Relaxed structures: Pnma Co2Si(100) on F-43m BN(110)

2 cells of Co2Si(100) on 6 of BN(110), with [001] along [001]; the film is strained by +4.7% and +3.4% in the plane and −2.3% along its normal. The learned potential PET-MAD placed the film on the substrate, for up to three pairs of terminations. DFT then relaxed up to 6 Å on each side of the interface, with the rest of the substrate held and the rest of the film rigid, and the same atoms of each slab alone.

The strained slab of Pnma Co2Si(100) alone (40 Co and 20 Si atoms), relaxed in r2SCAN+rVV10:
60
Lattice="0 7.2211 0 -7.6592 0 0 0 0 24" pbc="T T F"
Co -5.745 5.387 6.711
Co -1.915 5.387 6.711
Co -3.83 1.952 6.934
Co 0 1.951 6.934
Si -3.83 4.264 7.4
Si -0.001 4.262 7.4
Si -5.745 0.779 7.684
Si -1.915 0.779 7.684
Co -3.83 6.686 7.7
Co 0 6.685 7.701
Co -5.745 3.146 8.15
Co -1.916 3.146 8.15
Co -5.744 5.655 8.881
Co -1.915 5.655 8.881
Co -3.83 1.571 9.15
Co 0 1.57 9.15
Co -3.83 4.083 9.769
Co -0.001 4.083 9.769
Si -3.83 6.46 9.945
Si 0 6.46 9.945
Si -5.745 2.865 10.375
Si -1.915 2.865 10.375
Co -5.745 0.497 10.473
Co -1.915 0.497 10.473
Co -5.745 5.183 11.154
Co -1.915 5.183 11.154
Co -3.83 2.094 11.483
Co 0 2.094 11.483
Co -3.83 6.791 12.137
Co 0 6.791 12.137
Si -3.83 4.416 12.23
Si -0.001 4.416 12.23
Si -5.744 0.807 12.73
Si -1.915 0.807 12.73
Co -5.745 3.19 12.844
Co -1.915 3.19 12.844
Co -5.745 5.648 13.487
Co -1.915 5.648 13.487
Co -3.83 1.61 13.833
Co -0.001 1.61 13.833
Co -3.832 4.069 14.491
Co -0.002 4.069 14.491
Si -3.829 6.442 14.512
Si 0.001 6.442 14.512
Co -5.744 0.456 15.065
Co -1.915 0.456 15.065
Si -5.745 2.87 15.08
Si -1.916 2.87 15.08
Co -5.747 5.285 15.897
Co -1.917 5.285 15.897
Co -3.833 1.968 16.226
Co -0.003 1.968 16.226
Co -3.829 6.82 16.679
Co 0.001 6.82 16.679
Si -3.832 4.382 16.838
Si -0.002 4.382 16.838
Si -5.745 0.873 17.24
Si -1.916 0.873 17.24
Co -5.747 3.159 17.29
Co -1.917 3.159 17.29

The interface (66 B, 40 Co, 66 N and 20 Si atoms), relaxed in r2SCAN+rVV10:
192
Lattice="0 7.2211 0 -7.6592 0 0 0 0 38.4" pbc="T T F"
N -6.383 2.765 6.616
N -3.83 2.765 6.616
N -1.277 2.765 6.616
N -6.383 6.375 6.616
N -3.83 6.375 6.616
N -1.277 6.375 6.616
B -5.107 3.421 6.835
B -2.554 3.421 6.835
B -0.001 3.421 6.835
B -5.107 7.031 6.835
B -2.554 7.031 6.835
B -0.001 7.031 6.835
B -6.383 1.801 7.839
B -3.83 1.801 7.839
B -1.277 1.801 7.839
B -6.383 5.412 7.839
B -3.83 5.412 7.839
B -1.277 5.412 7.839
N -5.106 0.923 7.857
N -2.553 0.923 7.857
N 0 0.923 7.857
N -5.106 4.534 7.857
N -2.553 4.534 7.857
N 0 4.534 7.857
N -6.383 2.706 9.164
N -3.83 2.706 9.164
N -1.277 2.706 9.164
B -5.106 3.607 9.18
B -2.553 3.607 9.18
B 0 3.607 9.18
N -6.383 6.317 9.164
N -3.83 6.317 9.164
N -1.277 6.317 9.164
B -5.106 7.217 9.18
B -2.553 7.217 9.18
B 0 7.217 9.18
N -5.106 0.903 10.432
N -2.553 0.903 10.432
N 0 0.903 10.432
B -6.383 1.805 10.432
B -3.83 1.805 10.432
B -1.276 1.805 10.432
N -5.106 4.513 10.432
N -2.553 4.513 10.432
N 0 4.513 10.432
B -6.383 5.416 10.432
B -3.83 5.416 10.432
B -1.276 5.416 10.432
B -5.106 0 11.709
B -2.553 0 11.709
B 0 0 11.709
N -6.383 2.708 11.709
N -3.83 2.708 11.709
N -1.276 2.708 11.709
B -5.106 3.611 11.709
B -2.553 3.611 11.709
B 0 3.611 11.709
N -6.383 6.319 11.709
N -3.83 6.319 11.709
N -1.276 6.319 11.709
N -5.106 0.903 12.985
N -2.553 0.903 12.985
N 0 0.903 12.985
B -6.383 1.805 12.985
B -3.83 1.805 12.985
B -1.276 1.805 12.985
N -5.106 4.513 12.985
N -2.553 4.513 12.985
N 0 4.513 12.985
B -6.383 5.416 12.985
B -3.83 5.416 12.985
B -1.276 5.416 12.985
B -5.106 0 14.262
B -2.553 0 14.262
B 0 0 14.262
N -6.383 2.708 14.262
N -3.83 2.708 14.262
N -1.276 2.708 14.262
B -5.106 3.611 14.262
B -2.553 3.611 14.262
B 0 3.611 14.262
N -6.383 6.319 14.262
N -3.83 6.319 14.262
N -1.276 6.319 14.262
N -5.106 0.903 15.538
N -2.553 0.903 15.538
N 0 0.903 15.538
B -6.383 1.805 15.538
B -3.83 1.805 15.538
B -1.276 1.805 15.538
N -5.106 4.513 15.538
N -2.553 4.513 15.538
N 0 4.513 15.538
B -6.383 5.416 15.538
B -3.83 5.416 15.538
B -1.276 5.416 15.538
N -6.385 2.706 16.796
N -3.835 2.719 16.801
N -1.276 2.72 16.8
B -5.108 3.611 16.811
B -2.556 3.619 16.802
B -0.002 3.611 16.811
N -6.383 6.3 16.823
N -3.831 6.311 16.819
N -1.276 6.31 16.819
B -5.106 7.2 16.812
B -2.553 7.21 16.791
B -0.001 7.2 16.812
N -2.553 0.941 18.038
N -5.102 0.897 18.088
N -0.005 0.898 18.087
B -6.383 1.743 18.058
B -3.831 1.791 18.071
B -1.276 1.793 18.07
N -2.551 4.556 18.122
N -5.095 4.529 18.156
N -0.008 4.531 18.155
B -6.381 5.393 18.157
B -3.819 5.429 18.161
B -1.285 5.43 18.162
N -6.383 2.7 19.192
B -7.654 3.439 19.235
B -5.112 3.437 19.236
B -2.553 3.514 19.202
B -2.553 7.21 19.181
N -3.803 2.711 19.286
N -1.303 2.712 19.286
N -6.383 6.379 19.338
B -7.655 7.144 19.294
B -5.11 7.143 19.294
N -3.797 6.414 19.361
N -1.309 6.416 19.361
Co -2.553 2.275 20.804
Co -6.382 2.629 21.027
Co -2.553 6.604 21.071
Co -6.383 7.05 21.197
Si -2.553 4.424 21.609
Si -6.382 4.763 21.616
Si -4.435 0.868 21.879
Si -0.671 0.868 21.879
Co -4.437 3.235 22.27
Co -0.669 3.235 22.269
Co -4.45 5.71 22.624
Co -0.655 5.71 22.624
Co -6.382 1.6 23.113
Co -2.553 1.612 23.075
Si -2.553 6.537 23.745
Si -6.382 6.55 23.715
Co -6.382 4.16 23.768
Co -2.553 4.153 23.814
Co -4.45 0.531 24.381
Co -0.655 0.531 24.381
Si -4.473 2.909 24.409
Si -0.633 2.909 24.408
Co -4.472 5.288 25.021
Co -0.634 5.288 25.021
Co -6.382 2.12 25.439
Co -2.553 2.101 25.426
Co -2.553 6.849 26.034
Co -6.382 6.855 26.02
Si -6.383 4.48 26.131
Si -2.553 4.48 26.131
Si -4.468 0.87 26.658
Si -0.638 0.87 26.658
Co -4.467 3.244 26.752
Co -0.637 3.244 26.752
Co -4.468 5.724 27.351
Co -0.638 5.724 27.351
Co -6.384 1.671 27.765
Co -2.555 1.671 27.765
Co -6.382 4.136 28.411
Co -2.553 4.136 28.411
Si -6.382 6.513 28.401
Si -2.552 6.513 28.401
Co -4.468 0.48 29.012
Co -0.638 0.48 29.012
Si -4.466 2.842 28.961
Si -0.637 2.842 28.961
Co -4.467 5.233 29.652
Co -0.637 5.233 29.652
Co -6.381 1.993 30.191
Co -2.551 1.993 30.191
Co -6.38 6.805 30.612
Co -2.55 6.805 30.612
Si -6.379 4.483 30.996
Si -2.55 4.483 30.996
Co -4.466 3.24 31.177
Co -0.636 3.24 31.177
Si -4.467 0.858 31.256
Si -0.637 0.858 31.256
Co -4.463 5.75 31.788
Co -0.634 5.75 31.788

The strained slab of Pnma Co2Si(100) alone (40 Co and 20 Si atoms), relaxed in r2SCAN+rVV10:
60
Lattice="0 7.2211 0 -7.6592 0 0 0 0 24" pbc="T T F"
Co -6.382 2.264 6.61
Co -2.552 2.264 6.61
Si -6.382 4.585 7.126
Si -2.552 4.585 7.126
Co -6.382 6.976 7.178
Co -2.552 6.976 7.178
Si -4.467 0.914 7.486
Si -0.637 0.914 7.486
Co -4.467 3.256 7.78
Co -0.637 3.256 7.78
Co -4.467 5.651 8.209
Co -0.637 5.651 8.209
Co -6.381 1.718 8.749
Co -2.552 1.718 8.749
Co -6.382 4.165 9.374
Co -2.552 4.165 9.374
Si -6.382 6.536 9.399
Si -2.552 6.537 9.399
Co -4.467 0.59 9.979
Co -0.637 0.59 9.979
Si -4.467 2.967 9.983
Si -0.637 2.967 9.983
Co -4.467 5.335 10.605
Co -0.638 5.335 10.605
Co -6.381 2.189 11.059
Co -2.552 2.189 11.059
Co -6.382 6.922 11.638
Co -2.552 6.922 11.638
Si -6.382 4.545 11.738
Si -2.552 4.545 11.738
Si -4.467 0.935 12.266
Si -0.637 0.935 12.266
Co -4.466 3.31 12.36
Co -0.637 3.31 12.36
Co -4.467 5.79 12.958
Co -0.637 5.79 12.958
Co -6.384 1.737 13.372
Co -2.554 1.737 13.372
Co -6.382 4.202 14.018
Co -2.552 4.202 14.018
Si -6.381 6.579 14.008
Si -2.551 6.579 14.008
Co -4.467 0.546 14.619
Co -0.637 0.546 14.619
Si -4.466 2.908 14.568
Si -0.636 2.908 14.568
Co -4.466 5.299 15.259
Co -0.636 5.299 15.259
Co -6.38 2.059 15.798
Co -2.55 2.059 15.798
Co -6.379 6.871 16.22
Co -2.55 6.871 16.22
Si -6.379 4.549 16.604
Si -2.549 4.549 16.604
Co -4.465 3.305 16.784
Co -0.635 3.305 16.784
Si -4.466 0.924 16.864
Si -0.636 0.924 16.864
Co -4.463 5.815 17.395
Co -0.633 5.815 17.395

The strained slab of Pnma Co2Si(100) alone (40 Co and 20 Si atoms), relaxed in r2SCAN+rVV10:
60
Lattice="0 7.2211 0 -7.6592 0 0 0 0 24" pbc="T T F"
Co -7.013 3.383 6.695
Co -3.183 3.383 6.694
Si -7.013 5.653 6.762
Si -3.183 5.653 6.762
Si -5.098 2.184 7.132
Si -1.268 2.184 7.132
Co -5.098 6.953 7.323
Co -1.268 6.954 7.323
Co -5.098 4.6 7.803
Co -1.268 4.6 7.803
Co -7.013 1.267 8.112
Co -3.183 1.267 8.112
Si -7.013 3.681 8.9
Si -3.183 3.681 8.9
Co -7.013 6.102 8.945
Co -3.183 6.102 8.945
Si -5.098 0.122 9.475
Si -1.268 0.122 9.475
Co -5.098 2.488 9.504
Co -1.268 2.488 9.504
Co -5.098 4.968 10.166
Co -1.268 4.968 10.166
Co -7.013 0.926 10.51
Co -3.183 0.926 10.51
Co -7.013 3.402 11.153
Co -3.183 3.402 11.153
Si -7.012 5.773 11.293
Si -3.183 5.773 11.293
Si -5.098 2.164 11.771
Si -1.269 2.164 11.771
Co -5.098 7.011 11.865
Co -1.268 7.011 11.865
Co -5.098 4.504 12.503
Co -1.268 4.504 12.503
Co -7.015 1.401 12.841
Co -3.185 1.401 12.841
Co -7.012 6.087 13.502
Co -3.183 6.087 13.502
Si -7.011 3.711 13.595
Si -3.182 3.711 13.595
Si -5.096 0.136 14.05
Si -1.267 0.136 14.05
Co -5.098 2.51 14.238
Co -1.268 2.51 14.238
Co -5.096 5.042 14.833
Co -1.267 5.042 14.833
Co -7.01 0.913 15.122
Co -3.181 0.913 15.122
Co -7.01 3.443 15.845
Co -3.181 3.443 15.845
Si -7.01 5.8 16.268
Si -3.181 5.8 16.268
Co -5.097 7.106 16.323
Co -1.267 7.106 16.323
Si -5.095 2.311 16.574
Si -1.266 2.311 16.574
Co -5.094 4.635 17.02
Co -1.264 4.635 17.02
Co -7.008 1.177 17.285
Co -3.179 1.177 17.285
